Relaxed structures from a DFT study of interstitial H near the interface of Al2O3 on GaN(0001)

They can include metastable forms and reference structures, such as a clean host or a free molecule. Learned potentials proposed many of the starting structures, and made any amorphous part.

A periodic cell (Al52Ga75H5N75O79, charge -1), relaxed in r2SCAN:
286
Lattice="11.4785 0 0 -0.4415 11.47 0 -0.3313 -0.3754 23.6772" pbc="T T T"
N 7.857 5.502 0.005
N 0.791 10.084 0.042
N 8.738 2.47 0.109
N 2.522 4.004 0.079
N 10.965 4.774 0.098
N 4.721 6.263 0.137
N 6.958 8.559 0.125
N 6.54 0.167 0.243
N 0.341 1.69 0.189
N 3.908 9.364 0.199
N 1.667 7.067 0.26
N 10.037 7.837 0.266
N 9.161 10.917 0.257
Ga 5.166 1.484 0.686
Ga 2.16 2.194 0.711
Ga 7.358 3.758 0.698
Ga 6.535 6.75 0.743
Ga 10.476 3.009 0.772
Ga 4.31 4.471 0.752
Ga 1.22 5.244 0.806
Ga 9.581 5.997 0.775
Ga 3.468 7.571 0.824
Ga 2.543 10.622 0.759
Ga 10.966 11.341 0.801
Ga 8.301 0.743 0.855
Ga 0.315 8.354 0.863
Ga 8.683 9.106 0.856
Ga 5.678 9.816 0.859
N 5.191 1.444 2.672
N 2.117 2.199 2.677
N 10.508 2.958 2.721
N 7.401 3.778 2.689
N 4.299 4.478 2.711
N 1.24 5.257 2.745
N 9.666 5.958 2.683
N 6.443 6.77 2.658
N 8.736 9.191 2.741
N 2.539 10.615 2.719
N 10.967 11.386 2.74
N 8.282 0.726 2.78
N 3.405 7.566 2.759
N 0.301 8.321 2.792
N 5.673 9.83 2.789
Ga 3.437 0.932 3.345
Ga 5.658 3.229 3.334
Ga 4.735 6.271 3.344
Ga 6.514 0.169 3.371
Ga 0.359 1.696 3.362
Ga 8.715 2.519 3.372
Ga 2.551 3.972 3.364
Ga 10.953 4.737 3.374
Ga 7.862 5.622 3.396
Ga 1.638 7.053 3.397
Ga 9.923 7.774 3.43
Ga 7.045 8.488 3.441
Ga 3.886 9.35 3.376
Ga 0.781 10.093 3.405
Ga 9.182 10.92 3.387
H 8.28 7.294 4.048
N 6.51 0.191 5.326
N 3.419 0.937 5.308
N 0.344 1.694 5.325
N 8.738 2.461 5.335
N 5.634 3.22 5.301
N 2.538 3.984 5.327
N 10.937 4.75 5.339
N 4.762 6.291 5.309
N 3.856 9.36 5.333
N 9.181 10.879 5.346
N 7.833 5.465 5.373
N 1.669 7.041 5.351
N 10.102 7.819 5.402
N 6.931 8.622 5.409
N 0.783 10.111 5.354
Ga 5.179 1.45 5.949
Ga 4.317 4.504 5.925
Ga 3.437 7.565 5.949
Ga 11.383 -0.087 5.991
Ga 8.285 0.674 5.962
Ga 2.1 2.201 5.974
Ga 10.501 2.966 5.977
Ga 7.397 3.712 5.974
Ga 1.217 5.262 5.984
Ga 9.598 6.03 5.969
Ga 6.541 6.798 5.953
Ga 0.361 8.326 6.005
Ga 8.74 9.082 5.979
Ga 5.616 9.886 5.977
Ga 2.538 10.631 5.974
N 8.286 0.665 7.925
N 5.167 1.452 7.904
N 2.091 2.199 7.941
N 10.512 2.95 7.947
N 7.405 3.724 7.931
N 4.31 4.511 7.876
N 9.604 6.017 7.931
N 6.536 6.812 7.91
N 3.424 7.573 7.906
N 8.761 9.092 7.941
N 5.617 9.892 7.933
N 2.526 10.63 7.93
N -0.081 -0.097 7.954
N 1.212 5.259 7.965
N 0.354 8.314 7.965
Ga 5.624 3.231 8.515
Ga 2.566 3.979 8.538
Ga 4.766 6.301 8.49
Ga 6.969 8.62 8.513
Ga 3.854 9.364 8.546
Ga 6.503 0.208 8.568
Ga 3.418 0.93 8.584
Ga 0.342 1.668 8.624
Ga 8.733 2.445 8.55
Ga 10.899 4.747 8.58
Ga 7.837 5.523 8.556
Ga 1.678 7.054 8.58
Ga 10.064 7.787 8.582
Ga 0.786 10.086 8.617
Ga 9.187 10.878 8.581
N 5.62 3.253 10.446
N 4.773 6.322 10.417
N 6.476 0.258 10.522
N 3.392 0.924 10.544
N 8.735 2.449 10.493
N 2.594 3.976 10.505
N 7.808 5.532 10.527
N 10.064 7.752 10.545
N 6.981 8.669 10.454
N 3.844 9.375 10.49
N 9.21 10.888 10.533
N 0.337 1.634 10.626
N 10.871 4.742 10.562
N 1.693 7.027 10.57
N 0.795 10.021 10.585
Ga 7.385 3.719 11.05
Ga 1.219 5.215 11.004
Ga 10.471 2.927 11.144
Ga 4.368 4.561 11.071
Ga 6.505 6.871 11.068
Ga 3.483 7.587 11.091
Ga 8.767 9.109 11.089
Ga 5.625 9.925 11.063
Ga 8.273 0.667 11.188
Ga 5.13 1.526 11.185
Ga 2.114 2.213 11.192
Ga 2.531 10.611 11.209
Ga 9.529 6.02 11.273
Ga 0.333 8.237 11.251
Ga -0.519 11.271 11.298
H 8.309 0.607 12.721
O 1.105 5.026 12.84
O 6.575 7.384 12.837
O 7.308 3.367 12.878
O 4.768 4.791 12.916
O 3.872 7.513 12.896
O 9.067 8.965 12.923
O 5.327 9.999 12.883
O 4.747 1.965 12.964
O 1.831 2.447 13.032
O 10.396 3.003 13.087
O 9.029 6.134 13.139
O -0.256 10.706 13.095
O 2.551 10.834 13.095
O 0.22 7.855 13.166
Al 5.6 3.327 13.748
Al 8.133 7.674 13.659
Al 0.518 3.582 13.788
Al 5.29 8.384 13.807
Al 8.726 2.908 13.883
Al 4.02 6.071 13.922
Al 0.833 6.378 13.935
Al 4.158 10.892 13.946
Al 10.563 9.2 14.068
Al 1.127 11.14 14.299
Al 2.873 2.398 14.49
O 8.649 1.338 14.752
O -0.291 5.238 14.83
O 2.419 6.206 14.764
Al 9.337 5.742 14.917
O 6.961 8.624 14.854
O 5.534 0.475 15.005
O 4.12 3.616 14.996
O 4.247 9.421 14.98
O 5.076 6.86 15.065
O 9.646 7.632 15.105
O 3.049 0.748 15.213
O 0.416 0.789 15.159
O 6.643 2.984 15.23
O 8.968 4.023 15.182
O 0.709 9.632 15.234
O 9.437 10.25 15.215
O 1.379 3.141 15.345
Al 10.144 0.506 15.358
Al 7.02 1.18 15.588
O 7.521 5.946 15.653
Al 7.956 9.644 15.941
Al 6.495 7.323 16.127
Al 7.454 4.227 16.292
Al 4.496 0.848 16.498
Al 2.413 6.502 16.51
Al 0.635 1.977 16.618
Al -0.165 5.075 16.633
O 7.247 11.096 16.554
Al 4.34 3.971 16.726
Al 4.065 9.164 16.67
O 10.33 1.444 16.829
O 2.579 8.226 16.845
O 0.738 6.508 16.908
Al 0.971 9.113 16.893
O 9.722 5.833 16.954
Al 9.617 7.62 17.027
O 7.964 8.277 17.082
O 6.144 1.445 17.204
O 3.814 2.374 17.279
O 5.323 8.059 17.35
O 5.918 4.529 17.374
O 3.226 5.225 17.408
O 10.762 8.917 17.438
O -0.009 3.555 17.488
O 3.974 10.763 17.458
O 8.504 3.825 17.767
Al 9.565 2.466 18.012
Al 7.144 0.374 18.075
O 1.502 1.386 18.1
O 1.552 9.865 18.474
O 8.494 1.199 18.743
Al 9.057 5.366 18.693
Al 3.313 2.328 18.974
O 9.694 7.229 18.996
Al 5.065 7.684 19.067
Al 10.268 9.315 19.126
Al 1.53 -0.012 19.207
Al 5.888 4.643 19.211
O 5.902 10.805 19.249
O 2.134 3.679 19.318
O 8.674 10.134 19.332
O -0.633 11.03 19.318
Al 0.315 3.474 19.37
O 10.715 4.968 19.419
Al 2.922 5.322 19.368
O 4.64 6.017 19.416
O 3.741 8.823 19.408
Al 4.087 10.661 19.364
O 10.566 2.206 19.486
O 1.677 6.65 19.453
O 3.391 0.61 19.594
Al 9.858 0.516 19.671
O 4.806 3.271 19.668
O 7.534 5.215 19.697
Al 1.942 8.455 19.653
Al -0.194 6.671 19.805
O 6.497 8.103 19.925
Al 7.111 9.694 19.857
O 0.116 8.503 20.071
O 1.58 -0.276 21.14
O 6.73 2.093 21.333
O 0.541 3.627 21.287
O 3.035 5.129 21.284
O 3.973 10.625 21.324
O 9.316 0.646 21.396
O 3.399 2.288 21.547
O 5.797 4.779 21.507
O 10.78 6.315 21.538
O 2.041 8.658 21.471
Al 5.24 2.943 21.57
O 8.964 3.861 21.56
O 7.243 9.768 21.621
Al 3.162 0.46 21.693
Al 7.601 5.138 21.653
O 8.02 6.93 21.702
O 4.821 7.649 21.721
O 10.024 9.273 21.714
Al 0.476 9.597 21.779
Al 8.342 2.145 21.903
Al 2.23 3.643 21.877
Al 10.611 4.514 21.909
Al 6.629 8.078 21.882
Al 4.463 5.901 21.965
Al 3.664 9.009 22.029
Al 9.628 7.53 22.126
Al 8.764 10.494 22.128
H -0.01 1.295 22.846
H 6.243 -0.248 22.9
H 1.323 6.723 22.917
N 5.263 2.868 23.649
N 3.094 0.509 23.658

A periodic cell (Al52Ga75H5N75O79, charge -1), relaxed in r2SCAN:
286
Lattice="11.4785 0 0 -0.4415 11.47 0 -0.3313 -0.3754 23.6772" pbc="T T T"
N 7.88 5.484 0.002
N 0.801 10.085 0.043
N 8.753 2.455 0.107
N 2.534 4.004 0.093
N 10.96 4.778 0.126
N 4.749 6.268 0.138
N 6.962 8.555 0.121
N 6.551 0.203 0.19
N 0.345 1.681 0.201
N 1.662 7.054 0.217
N 3.908 9.366 0.165
N 10.037 7.831 0.294
N 9.157 10.879 0.293
Ga 5.166 1.495 0.68
Ga 2.168 2.191 0.721
Ga 7.364 3.737 0.675
Ga 6.567 6.74 0.74
Ga 10.483 3.003 0.778
Ga 4.322 4.49 0.776
Ga 1.228 5.242 0.81
Ga 9.579 5.999 0.806
Ga 3.464 7.569 0.782
Ga 0.337 8.353 0.84
Ga 5.677 9.855 0.785
Ga 2.561 10.616 0.771
Ga 10.97 11.328 0.814
Ga 8.306 0.732 0.854
Ga 8.664 9.072 0.912
N 5.186 1.475 2.664
N 2.125 2.2 2.685
N 10.514 2.966 2.727
N 7.41 3.712 2.671
N 4.321 4.536 2.731
N 1.226 5.249 2.747
N 6.594 6.727 2.654
N 3.355 7.544 2.684
N 5.672 9.952 2.682
N 2.571 10.599 2.728
N 8.309 0.7 2.778
N 9.632 6.005 2.753
N 0.329 8.332 2.772
N 8.676 9.076 2.829
N 10.959 11.364 2.752
Ga 3.446 0.918 3.345
Ga 5.638 3.247 3.335
Ga 7.858 5.484 3.346
Ga 6.516 0.216 3.351
Ga 0.364 1.69 3.364
Ga 8.739 2.48 3.374
Ga 2.574 3.987 3.364
Ga 10.951 4.742 3.392
Ga 4.794 6.395 3.388
Ga 1.652 7.04 3.381
Ga 10.03 7.809 3.394
Ga 6.829 8.539 3.437
Ga 3.962 9.278 3.397
Ga 0.82 10.104 3.405
Ga 9.171 10.86 3.402
H 5.218 8.072 4.032
N 6.523 0.176 5.313
N 3.426 0.941 5.311
N 0.351 1.691 5.324
N 8.745 2.468 5.334
N 5.65 3.213 5.301
N 2.539 3.977 5.327
N 10.947 4.746 5.349
N 7.851 5.515 5.309
N 1.674 7.04 5.339
N 10.077 7.803 5.349
N 4.754 6.241 5.368
N 7.021 8.6 5.41
N 3.842 9.384 5.374
N 0.782 10.106 5.355
N 9.194 10.884 5.354
Ga 5.193 1.437 5.947
Ga 4.316 4.475 5.943
Ga -0.085 -0.085 5.992
Ga 8.289 0.675 5.96
Ga 2.107 2.2 5.974
Ga 10.513 2.96 5.981
Ga 7.408 3.739 5.951
Ga 1.233 5.261 5.986
Ga 9.611 6.023 5.964
Ga 6.529 6.802 5.951
Ga 3.449 7.567 5.951
Ga 0.358 8.316 5.985
Ga 8.772 9.094 5.993
Ga 5.64 9.855 5.96
Ga 2.537 10.639 5.989
N 8.296 0.665 7.921
N 5.179 1.444 7.902
N 2.098 2.196 7.943
N 10.522 2.947 7.948
N 7.418 3.735 7.908
N 4.314 4.494 7.894
N 9.612 6.017 7.922
N 6.548 6.807 7.908
N 3.43 7.569 7.913
N 0.355 8.308 7.947
N 5.637 9.88 7.92
N 2.529 10.633 7.946
N -0.071 -0.097 7.956
N 1.221 5.256 7.966
N 8.784 9.09 7.951
Ga 8.739 2.447 8.541
Ga 5.639 3.224 8.511
Ga 2.572 3.972 8.549
Ga 4.772 6.292 8.485
Ga 6.987 8.613 8.51
Ga 3.865 9.362 8.537
Ga 6.515 0.197 8.558
Ga 3.426 0.931 8.589
Ga 0.353 1.665 8.63
Ga 10.909 4.745 8.577
Ga 7.847 5.524 8.558
Ga 1.684 7.053 8.576
Ga 10.076 7.783 8.59
Ga 0.791 10.08 8.617
Ga 9.199 10.88 8.585
N 5.636 3.249 10.441
N 4.784 6.317 10.415
N 6.49 0.248 10.512
N 3.403 0.925 10.55
N 8.742 2.449 10.484
N 2.602 3.971 10.514
N 7.819 5.529 10.526
N 10.076 7.747 10.549
N 6.994 8.663 10.451
N 3.856 9.373 10.486
N 9.22 10.887 10.536
N 0.35 1.632 10.633
N 10.879 4.74 10.558
N 1.7 7.026 10.568
N 0.804 10.016 10.586
Ga 1.227 5.213 11.004
Ga 10.478 2.925 11.14
Ga 7.396 3.717 11.053
Ga 4.38 4.555 11.067
Ga 6.515 6.867 11.066
Ga 3.494 7.584 11.085
Ga 8.777 9.106 11.089
Ga 5.637 9.918 11.058
Ga 8.282 0.667 11.182
Ga 5.15 1.518 11.177
Ga 2.126 2.211 11.208
Ga 2.542 10.61 11.207
Ga 9.539 6.015 11.275
Ga 0.344 8.234 11.256
Ga -0.508 11.269 11.3
H 8.314 0.619 12.716
O 1.103 5.027 12.839
O 6.585 7.379 12.836
O 7.318 3.37 12.88
O 4.77 4.777 12.917
O 3.881 7.506 12.891
O 9.076 8.961 12.923
O 5.342 9.992 12.879
O 4.793 1.936 12.955
O 1.837 2.453 13.05
O 10.397 3 13.083
O 9.036 6.129 13.139
O -0.247 10.706 13.097
O 2.561 10.838 13.098
O 0.228 7.855 13.171
Al 5.604 3.312 13.745
Al 8.143 7.67 13.66
Al 0.51 3.588 13.791
Al 5.298 8.377 13.804
Al 8.73 2.901 13.883
Al 4.025 6.064 13.918
Al 0.837 6.376 13.938
Al 4.174 10.887 13.936
Al 10.57 9.201 14.068
Al 1.133 11.146 14.302
Al 2.845 2.407 14.53
O 8.648 1.332 14.753
O -0.291 5.231 14.827
O 2.425 6.199 14.763
Al 9.339 5.734 14.918
O 6.966 8.617 14.854
O 5.529 0.466 15.016
O 4.118 3.605 15
O 4.252 9.415 14.974
O 5.082 6.853 15.062
O 9.65 7.624 15.105
O 0.409 0.794 15.157
O 3.035 0.755 15.23
O 6.643 2.977 15.233
O 8.974 4.013 15.184
O 0.715 9.639 15.236
O 9.441 10.243 15.216
Al 10.14 0.499 15.363
O 1.357 3.152 15.364
Al 7.018 1.174 15.593
O 7.525 5.937 15.655
Al 7.96 9.637 15.944
Al 6.5 7.315 16.127
Al 7.461 4.217 16.295
Al 4.493 0.841 16.503
Al 2.417 6.491 16.511
Al 0.622 1.964 16.629
Al -0.162 5.052 16.631
O 7.253 11.092 16.558
Al 4.35 3.965 16.73
Al 4.067 9.156 16.664
O 10.323 1.42 16.844
O 2.578 8.218 16.843
O 0.746 6.478 16.912
Al 0.978 9.119 16.892
O 9.727 5.821 16.951
Al 9.623 7.608 17.025
O 7.969 8.267 17.082
O 6.146 1.437 17.21
O 3.816 2.371 17.286
O 5.324 8.052 17.348
O 5.926 4.522 17.379
O 3.235 5.218 17.411
O 10.77 8.904 17.433
O -0.033 3.536 17.502
O 3.973 10.752 17.457
O 8.509 3.813 17.771
Al 9.575 2.459 18.025
Al 7.151 0.37 18.081
O 1.498 1.377 18.099
O 1.555 9.862 18.475
Al 9.064 5.357 18.692
O 8.496 1.194 18.761
Al 3.318 2.328 18.982
O 9.697 7.219 18.991
Al 5.069 7.679 19.067
Al 10.271 9.306 19.118
Al 1.532 -0.015 19.21
Al 5.895 4.639 19.217
O 5.905 10.797 19.248
O 2.132 3.675 19.323
O 8.679 10.124 19.327
O -0.629 11.019 19.32
Al 0.313 3.469 19.388
O 10.717 4.962 19.429
Al 2.925 5.317 19.373
O 4.645 6.011 19.418
O 3.742 8.816 19.412
Al 4.088 10.658 19.36
O 10.572 2.192 19.507
O 1.677 6.642 19.459
O 3.391 0.608 19.589
Al 1.938 8.448 19.648
Al 9.861 0.5 19.682
O 4.811 3.267 19.673
O 7.545 5.207 19.699
Al -0.196 6.665 19.812
O 6.506 8.094 19.921
Al 7.117 9.688 19.857
O 0.112 8.496 20.07
O 1.581 -0.275 21.142
O 6.737 2.089 21.343
O 0.546 3.631 21.307
O 3.047 5.123 21.29
O 3.974 10.626 21.312
O 9.322 0.621 21.412
O 3.401 2.284 21.548
O 5.812 4.774 21.504
O 2.037 8.657 21.46
Al 5.245 2.942 21.573
O 8.978 3.847 21.562
Al 7.616 5.126 21.649
O 10.776 6.312 21.55
O 7.25 9.758 21.621
Al 3.163 0.457 21.697
O 8.027 6.921 21.707
O 4.828 7.644 21.712
O 10.029 9.262 21.734
Al 0.479 9.597 21.779
Al 8.354 2.131 21.902
Al 2.239 3.642 21.891
Al 10.613 4.513 21.93
Al 6.636 8.068 21.879
Al 4.479 5.896 21.965
Al 3.664 9.005 22.001
Al 9.627 7.524 22.149
Al 8.765 10.473 22.156
H 6.262 -0.16 22.847
H -0.004 1.281 22.857
H 1.291 6.694 22.876
N 5.261 2.879 23.646
N 3.098 0.508 23.66

A periodic cell (Al52Ga75H5N75O79, net moment 1 μB), relaxed in r2SCAN:
286
Lattice="11.4785 0 0 -0.4415 11.47 0 -0.3313 -0.3754 23.6772" pbc="T T T"
N 7.869 5.492 0.027
N 0.797 10.086 0.034
N 8.745 2.456 0.106
N 2.529 4.004 0.081
N 10.957 4.783 0.121
N 6.966 8.553 0.141
N 6.545 0.18 0.217
N 0.34 1.685 0.19
N 4.751 6.263 0.158
N 1.68 7.059 0.239
N 3.908 9.365 0.179
N 10.046 7.831 0.289
N 9.158 10.886 0.283
Ga 5.163 1.486 0.67
Ga 2.162 2.192 0.702
Ga 7.359 3.736 0.67
Ga 4.316 4.469 0.749
Ga 2.549 10.625 0.742
Ga 8.304 0.732 0.847
Ga 10.479 3.007 0.767
Ga 1.226 5.241 0.8
Ga 9.579 6.001 0.8
Ga 6.562 6.745 0.755
Ga 3.479 7.571 0.799
Ga 0.343 8.355 0.83
Ga 5.674 9.834 0.806
Ga 10.969 11.334 0.796
Ga 8.684 9.081 0.884
N 5.187 1.448 2.661
N 2.116 2.2 2.672
N 10.507 2.97 2.719
N 7.402 3.723 2.671
N 4.311 4.493 2.712
N 1.229 5.259 2.741
N 6.551 6.768 2.705
N 3.416 7.556 2.73
N 5.658 9.882 2.735
N 2.545 10.62 2.707
N 10.957 11.372 2.739
N 8.295 0.693 2.774
N 9.62 6.012 2.751
N 0.351 8.33 2.765
N 8.72 9.088 2.808
Ga 3.437 0.934 3.341
Ga 5.644 3.218 3.331
Ga 4.768 6.28 3.35
Ga 6.513 0.195 3.362
Ga 0.357 1.695 3.357
Ga 8.733 2.483 3.369
Ga 2.553 3.976 3.359
Ga 10.946 4.746 3.386
Ga 7.85 5.491 3.356
Ga 1.667 7.041 3.389
Ga 10.057 7.801 3.389
Ga 6.946 8.565 3.401
Ga 3.879 9.351 3.363
Ga 0.8 10.11 3.401
Ga 9.181 10.881 3.397
H 5.212 8.061 4.224
N 6.522 0.178 5.314
N 3.426 0.936 5.302
N 0.35 1.69 5.316
N 8.744 2.467 5.326
N 5.648 3.217 5.293
N 2.541 3.978 5.319
N 10.946 4.745 5.341
N 7.853 5.512 5.31
N 4.758 6.267 5.328
N 1.668 7.038 5.339
N 10.071 7.803 5.34
N 3.857 9.366 5.337
N 0.784 10.104 5.346
N 9.191 10.881 5.345
N 6.992 8.59 5.368
Ga 5.19 1.441 5.949
Ga 4.315 4.479 5.933
Ga -0.085 -0.085 5.993
Ga 8.292 0.678 5.962
Ga 2.105 2.198 5.974
Ga 10.512 2.959 5.98
Ga 7.41 3.733 5.953
Ga 1.228 5.256 5.988
Ga 9.615 6.02 5.966
Ga 6.54 6.788 5.958
Ga 3.431 7.562 5.958
Ga 0.351 8.317 5.988
Ga 8.767 9.093 5.983
Ga 5.64 9.871 5.966
Ga 2.538 10.636 5.981
N -0.071 -0.099 7.949
N 8.296 0.665 7.915
N 5.178 1.445 7.896
N 2.099 2.196 7.936
N 10.522 2.947 7.941
N 7.418 3.734 7.903
N 4.316 4.503 7.876
N 9.611 6.016 7.917
N 6.546 6.808 7.9
N 3.429 7.569 7.905
N 0.352 8.308 7.942
N 8.774 9.088 7.931
N 5.636 9.878 7.911
N 2.534 10.627 7.929
N 1.221 5.256 7.96
Ga 8.741 2.447 8.543
Ga 5.639 3.228 8.508
Ga 2.573 3.973 8.545
Ga 4.772 6.294 8.489
Ga 6.984 8.613 8.516
Ga 3.866 9.361 8.541
Ga 6.515 0.2 8.559
Ga 3.426 0.929 8.587
Ga 0.353 1.665 8.63
Ga 10.908 4.743 8.579
Ga 7.848 5.522 8.56
Ga 1.68 7.051 8.578
Ga 10.072 7.782 8.589
Ga 0.792 10.079 8.616
Ga 9.198 10.878 8.582
N 5.635 3.25 10.433
N 4.784 6.317 10.412
N 6.993 8.662 10.448
N 6.49 0.247 10.506
N 3.402 0.923 10.542
N 8.743 2.448 10.481
N 2.603 3.971 10.506
N 7.819 5.529 10.522
N 10.074 7.749 10.542
N 3.856 9.372 10.482
N 9.22 10.884 10.528
N 0.349 1.632 10.628
N 10.879 4.74 10.555
N 1.7 7.026 10.562
N 0.804 10.016 10.579
Ga 1.227 5.213 11.004
Ga 10.478 2.925 11.142
Ga 7.396 3.715 11.051
Ga 4.38 4.554 11.069
Ga 6.514 6.865 11.069
Ga 3.493 7.584 11.087
Ga 8.777 9.107 11.092
Ga 5.637 9.919 11.06
Ga 8.283 0.665 11.18
Ga 5.15 1.518 11.172
Ga 2.127 2.21 11.207
Ga 2.541 10.609 11.208
Ga 9.539 6.016 11.276
Ga 0.343 8.235 11.255
Ga -0.508 11.268 11.299
H 8.313 0.607 12.714
O 1.106 5.029 12.836
O 6.586 7.382 12.834
O 4.794 1.938 12.947
O 7.32 3.369 12.876
O 4.775 4.778 12.912
O 3.883 7.505 12.889
O 9.078 8.962 12.921
O 5.341 9.993 12.877
O 1.838 2.455 13.046
O 10.398 3.003 13.08
O 9.037 6.13 13.134
O -0.245 10.708 13.093
O 2.562 10.837 13.092
O 0.229 7.855 13.164
Al 5.606 3.311 13.743
Al 8.144 7.671 13.661
Al 0.511 3.591 13.79
Al 5.298 8.379 13.805
Al 8.731 2.902 13.884
Al 4.029 6.064 13.918
Al 0.841 6.379 13.937
Al 4.173 10.892 13.935
Al 10.573 9.202 14.069
Al 1.135 11.144 14.303
Al 2.845 2.406 14.527
O 8.654 1.331 14.75
O -0.287 5.233 14.825
O 2.428 6.198 14.761
Al 9.342 5.735 14.913
O 6.968 8.62 14.853
O 5.535 0.468 15.011
O 4.119 3.605 14.993
O 4.252 9.418 14.971
O 5.084 6.855 15.061
O 9.652 7.623 15.101
O 0.416 0.79 15.165
O 3.042 0.751 15.221
O 6.649 2.978 15.227
O 8.979 4.015 15.184
O 0.716 9.633 15.232
O 9.443 10.244 15.216
Al 10.145 0.5 15.365
O 1.359 3.151 15.361
Al 7.023 1.174 15.589
O 7.531 5.941 15.65
Al 7.961 9.64 15.943
Al 6.503 7.317 16.125
Al 7.463 4.22 16.289
Al 4.499 0.842 16.498
Al 2.421 6.493 16.509
Al 0.625 1.97 16.631
Al -0.159 5.059 16.629
O 7.255 11.094 16.558
Al 4.347 3.967 16.723
Al 4.071 9.159 16.661
O 10.327 1.43 16.843
O 2.585 8.219 16.846
O 0.748 6.489 16.904
Al 0.98 9.11 16.889
O 9.731 5.825 16.958
Al 9.624 7.61 17.019
O 7.972 8.271 17.082
O 6.147 1.442 17.206
O 3.815 2.372 17.277
O 5.329 8.056 17.348
O 5.924 4.527 17.368
O 3.233 5.217 17.413
O 10.772 8.903 17.433
O -0.023 3.547 17.506
O 3.976 10.755 17.457
O 8.505 3.818 17.772
Al 9.568 2.461 18.024
Al 7.148 0.372 18.078
O 1.509 1.39 18.111
O 1.558 9.86 18.475
Al 9.062 5.36 18.694
O 8.494 1.193 18.759
Al 3.3 2.323 18.965
O 9.698 7.224 19
Al 5.072 7.679 19.063
Al 10.269 9.304 19.116
Al 1.531 -0.018 19.207
Al 5.893 4.639 19.198
O 2.132 3.678 19.339
O 8.679 10.124 19.347
O 5.905 10.799 19.25
O -0.631 11.02 19.311
Al 0.309 3.47 19.386
O 10.709 4.961 19.445
Al 2.927 5.321 19.371
O 4.648 6.013 19.422
O 3.747 8.815 19.423
Al 4.09 10.657 19.357
O 10.567 2.196 19.505
O 1.676 6.644 19.459
O 3.394 0.608 19.598
Al 1.942 8.448 19.648
Al 9.861 0.502 19.678
O 4.807 3.272 19.667
O 7.536 5.208 19.702
Al -0.194 6.667 19.814
O 6.5 8.095 19.932
Al 7.112 9.69 19.862
O 0.114 8.503 20.076
O 1.58 -0.278 21.138
O 6.732 2.085 21.341
O 0.539 3.624 21.31
O 3.044 5.133 21.298
O 3.978 10.625 21.321
O 9.323 0.627 21.411
O 5.807 4.771 21.525
O 2.039 8.652 21.468
O 3.404 2.287 21.551
Al 5.24 2.939 21.552
O 8.966 3.854 21.574
Al 7.606 5.129 21.645
O 10.785 6.317 21.556
O 7.242 9.759 21.631
Al 3.165 0.459 21.677
O 8.023 6.919 21.72
O 4.83 7.642 21.736
O 10.026 9.262 21.737
Al 0.475 9.593 21.763
Al 8.349 2.131 21.895
Al 2.236 3.642 21.871
Al 10.609 4.517 21.917
Al 6.634 8.068 21.881
Al 4.479 5.895 21.973
Al 3.665 9.005 22.003
Al 9.63 7.524 22.14
Al 8.764 10.476 22.142
H -0.011 1.288 22.846
H 6.25 -0.213 22.873
H 1.335 6.706 22.896
N 5.263 2.867 23.646
N 3.095 0.51 23.651
